Relaxed surfaces of AgVTeO5 (P21/c)

Miller indices refer to the conventional cell with roughly a = 5.9 Å, b = 11.5 Å, c = 6.9 Å, beta = 102.7°. A slab's termination, or an adsorbate's site, needn't be the most stable one. Unless it was free, the lattice is the bulk crystal's, which may come from another functional.

A (111) slab (12 Ag, 60 O, 12 Te and 12 V atoms), relaxed in r2SCAN+rVV10 with the first 46 atoms held:
96
Lattice="9.722 0 0 4.1506 12.0261 0 0 0 28.9117" pbc="T T F"
O 13.154 9.954 11.695
Te 0.921 0.778 11.792
Ag 10.835 10.086 11.896
O 3.729 3.925 12.274
Te 7.858 8.16 12.261
O 2.791 6.775 12.395
O 2.724 0.733 12.48
O 5.577 1.79 12.746
O 9.661 7.774 12.832
Te 4.594 6.389 12.966
O 8.723 10.624 12.953
Ag 1.617 4.463 13.331
Te 7.38 1.745 13.435
O 9.02 4.594 13.531
O 7.192 6.712 13.622
V 7.482 11.493 13.64
O 11.523 11.857 13.591
O 9.978 1.087 13.755
O 6.218 10.471 13.931
Ag 3.898 10.244 14.009
O 4.586 7.806 14.262
O 6.514 4.116 14.398
V 7.756 5.224 14.388
V 10.268 8.064 14.524
O 11.509 9.172 14.514
O 3.715 5.482 14.65
Ag 4.403 3.043 14.903
O 2.083 2.817 14.981
O 3.895 0.174 15.157
O 6.501 1.43 15.321
V 0.819 1.794 15.272
O 10.831 6.575 15.289
O 9.004 8.693 15.38
Te 10.643 11.543 15.477
Ag 6.684 8.824 15.581
Te 3.707 6.898 15.945
O 9.3 2.664 15.959
O 8.363 5.514 16.079
O 12.446 11.498 16.165
O 1.426 0.528 16.431
O 5.51 6.512 16.517
O 4.573 9.362 16.637
Te 10.166 5.128 16.651
Ag 7.189 3.202 17.015
Te 3.229 0.483 17.119
O 4.869 3.333 17.216
O 2.739 7.43 7.337
Ag 4.095 5.825 7.869
O 5.466 4.165 8.034
Te 5.16 2.399 8.284
Te 12.14 8.815 8.466
O 6.907 1.874 8.808
O 4.171 8.813 9.228
O 12.728 11.703 9.324
O 3.111 5.63 9.933
V 7.369 0.531 9.974
O 4.381 2.286 10.022
O 11.275 8.002 9.97
O 10.157 11.557 10.152
Ag 8.092 11.038 10.495
O 6.024 10.401 10.731
V 11.702 6.394 10.803
O 7.981 7.166 10.77
V 4.727 9.325 10.863
O 10.422 5.397 11.022
Ag 8.302 4.794 11.116
O 1.003 2.493 11.299
O 6.204 4.037 11.281
O 7.97 1.225 11.485
V 4.939 3.049 11.584
O 5.316 7.93 11.728
O 2.985 5.357 17.184
V 13.084 10.238 17.328
O 5.903 0.036 17.427
O 11.819 9.25 17.631
O 7.299 10.794 17.612
Ag 9.722 8.493 17.795
O 7.601 7.89 17.889
V 3.575 3.962 18.048
O 10.042 6.122 18.141
V 6.321 6.893 18.109
O 2.277 2.886 18.18
Ag 9.932 2.249 18.417
O 7.866 1.73 18.76
V 6.503 0.73 18.938
O 6.748 5.286 18.942
O 3.921 11.002 18.89
O 5.19 7.658 18.979
O 5.296 1.584 19.587
O 4.13 4.475 19.683
O 11.117 11.413 20.104
Te 5.884 4.472 20.445
Te 12.863 10.888 20.628
O 12.557 9.123 20.878
Ag 4.207 7.462 21.042
O 5.562 5.857 21.575

A (111) slab (20 Ag, 100 O, 20 Te and 20 V atoms), relaxed in r2SCAN+rVV10 with the first 46 atoms held:
160
Lattice="9.722 0 0 4.1506 12.0261 0 0 0 36.2813" pbc="T T F"
O 9.004 8.693 15.38
Te 10.643 11.543 15.477
Ag 6.684 8.824 15.581
Te 3.707 6.898 15.945
O 9.3 2.664 15.959
O 8.363 5.514 16.079
O 12.446 11.498 16.165
O 1.426 0.528 16.431
O 5.51 6.512 16.517
O 4.573 9.362 16.637
Te 10.166 5.128 16.651
Ag 7.189 3.202 17.015
Te 3.229 0.483 17.119
O 4.869 3.333 17.216
O 3.042 5.451 17.307
V 13.053 10.232 17.325
O 7.372 10.596 17.275
O 9.978 11.852 17.44
O 11.789 9.21 17.615
Ag 9.47 8.983 17.694
O 10.158 6.544 17.947
O 2.364 2.855 18.083
V 3.605 3.963 18.072
V 6.117 6.802 18.209
O 7.358 7.91 18.199
O 9.286 4.221 18.334
Ag 9.974 1.782 18.588
O 7.655 1.555 18.666
O 3.895 10.939 18.841
O 2.35 0.169 19.006
V 6.391 0.533 18.957
O 6.68 5.314 18.974
O 4.853 7.432 19.065
Te 6.493 10.282 19.162
Ag 12.255 7.563 19.266
O 5.15 1.403 19.644
Te 9.278 5.637 19.63
O 4.212 4.253 19.764
O 8.296 10.236 19.85
O 11.148 11.293 20.116
O 11.081 5.251 20.202
Te 6.015 3.867 20.336
O 10.144 8.101 20.322
Ag 3.038 1.94 20.7
Te 12.951 11.248 20.804
O 0.718 2.072 20.901
O 2.737 7.467 7.409
Ag 4.038 5.812 7.914
O 5.338 4.092 7.962
Te 5.031 2.342 8.299
Te 12.216 8.9 8.499
O 6.786 1.835 8.819
O 4.255 8.872 9.225
O 12.809 11.801 9.196
V 7.4 0.49 9.904
O 4.261 2.337 10.044
O 11.343 8.129 10.03
O 3.349 5.865 10.104
O 10.321 11.378 10.106
Ag 8.274 10.945 10.549
O 6.216 10.387 10.635
O 8.012 6.611 10.845
V 4.905 9.374 10.838
V 11.821 6.549 10.884
O 10.625 5.45 11.031
Ag 8.583 4.339 11.158
O 6.24 3.926 11.287
O 7.976 1.178 11.444
O 10.554 2.683 11.49
V 4.917 3.042 11.6
O 5.435 7.957 11.733
O 3.702 10.132 11.684
Te 0.866 0.913 11.858
Ag 11.02 9.98 12.011
Te 7.891 7.87 12.116
O 3.819 3.985 12.411
O 2.704 0.811 12.497
O 2.823 6.963 12.514
O 5.505 1.712 12.695
O 9.744 7.764 12.815
O 8.798 10.747 12.94
Te 4.588 6.416 12.982
Ag 1.587 4.275 13.098
Te 7.316 1.683 13.344
O 8.983 4.529 13.561
O 7.243 6.755 13.612
V 7.504 11.542 13.61
O 11.507 11.812 13.596
O 9.918 1.014 13.722
O 6.274 10.466 13.861
Ag 3.944 10.173 14.048
O 4.655 7.801 14.32
O 6.486 4.146 14.404
V 7.753 5.209 14.4
V 10.27 8.062 14.522
O 11.521 9.17 14.545
O 3.73 5.492 14.647
O 2.02 2.8 14.923
Ag 4.372 3.061 14.92
O 3.873 0.201 15.162
O 6.504 1.429 15.278
V 0.788 1.768 15.266
O 10.815 6.573 15.305
O 8.629 4.192 20.977
V 8.934 8.997 21.015
O 12.941 9.336 21.003
O 5.849 10.564 21.119
Ag 5.35 7.704 21.361
O 7.702 7.965 21.358
O 5.992 5.273 21.635
O 7.923 1.595 21.736
V 9.174 2.703 21.759
V 1.969 5.555 21.881
O 3.236 6.619 21.877
O 5.067 2.964 21.961
Ag 5.778 0.592 22.233
O 3.448 0.299 22.42
O 9.526 9.751 22.559
O 2.479 4.009 22.669
O 10.461 6.236 22.72
O 12.087 10.979 22.686
V 6.369 11.249 22.671
Te 12.128 9.082 22.937
Ag 8.136 6.49 23.184
O 0.924 0.018 23.341
Te 5.134 4.349 23.3
O 9.7 3.001 23.466
O 4.217 9.053 23.586
O 6.899 3.801 23.768
O 7.018 9.953 23.784
O 5.903 6.78 23.871
Te 1.831 2.895 24.165
Ag 8.424 0.785 24.27
Te 8.856 9.852 24.423
O 4.287 2.808 24.548
O 6.02 0.632 24.597
V 4.805 7.722 24.682
O 8.89 8.082 24.791
O 11.468 9.587 24.837
O 3.482 6.839 24.995
Ag 10.861 6.426 25.124
O 8.819 5.315 25.25
V 4.817 1.391 25.443
O 1.71 4.154 25.436
V 7.623 4.216 25.397
O 3.506 0.378 25.646
Ag 5.599 11.846 25.733
O 6.373 4.9 26.177
O 5.461 8.428 26.238
O 13.274 11.413 26.175
O 8.102 2.636 26.251
V 12.044 10.275 26.377
O 5.467 1.893 27.056
O 10.786 10.99 27.085
O 12.658 8.93 27.462
Te 7.228 1.865 27.782
Te 4.691 8.422 27.982
O 4.384 6.673 28.32
Ag 5.684 4.953 28.367
O 6.985 3.298 28.872

A (001) slab (8 Ag, 40 O, 8 Te and 8 V atoms), relaxed in r2SCAN+rVV10 with the first 34 atoms held:
64
Lattice="5.6918 0 0 0 11.378 0 0 0 30.9714" pbc="T T F"
O 3.618 11.173 11.986
O 2.773 5.484 12.333
Ag 4.789 2.428 12.491
O 5.19 8.968 12.671
O 1.071 0.543 12.88
Te 4.46 6.412 13.159
V 4.032 10.013 13.251
O 4.991 4.653 13.713
O 2.696 9.14 13.674
O 0.701 6.725 13.932
O 2.996 2.238 13.971
V 1.659 1.365 14.394
Te 1.231 4.966 14.487
O 4.621 10.835 14.766
O 0.502 2.41 14.974
Ag 0.903 8.95 15.154
O 2.919 5.894 15.313
O 2.074 0.205 15.659
Ag 4.09 3.261 15.817
O 4.491 8.099 15.997
O 0.372 5.146 16.206
Te 3.761 10.655 16.485
V 3.333 7.054 16.578
O 4.292 1.036 17.039
O 1.997 7.927 17
O 2.297 3.451 17.297
O 0.002 10.341 17.259
V 0.961 4.324 17.72
Te 0.533 0.723 17.813
O 3.922 6.232 18.092
O 5.495 3.279 18.301
Ag 0.204 8.117 18.48
O 2.22 11.173 18.639
O 1.375 5.484 18.985
O 2.304 6.056 6.964
Te 3.02 4.741 7.988
Ag 1.527 7.572 8.328
O 4.5 5.696 8.693
O 5.473 8.294 9.305
O 1.849 4.953 9.477
V 4.574 7.059 9.902
O 3.065 7.63 10.21
O 1.316 10.367 10.526
O 3.578 3.263 10.735
V 2.317 4.248 11.125
Te 2.003 0.509 11.188
O 5.293 6.358 11.417
O 1.099 3.305 11.708
Ag 1.52 8.335 11.734
Ag 3.472 2.646 19.237
O 3.894 8.994 19.263
O 5.391 0.669 19.555
Te 2.99 6.198 19.783
V 2.676 9.937 19.846
O 1.415 8.952 20.236
O 3.677 4.678 20.446
O 1.928 1.941 20.761
V 0.419 1.37 21.069
O 3.144 10.642 21.494
O 5.211 2.605 21.667
O 0.493 0.007 22.279
Ag 3.466 1.883 22.643
Te 1.973 10.43 22.983
O 2.689 0.367 24.008
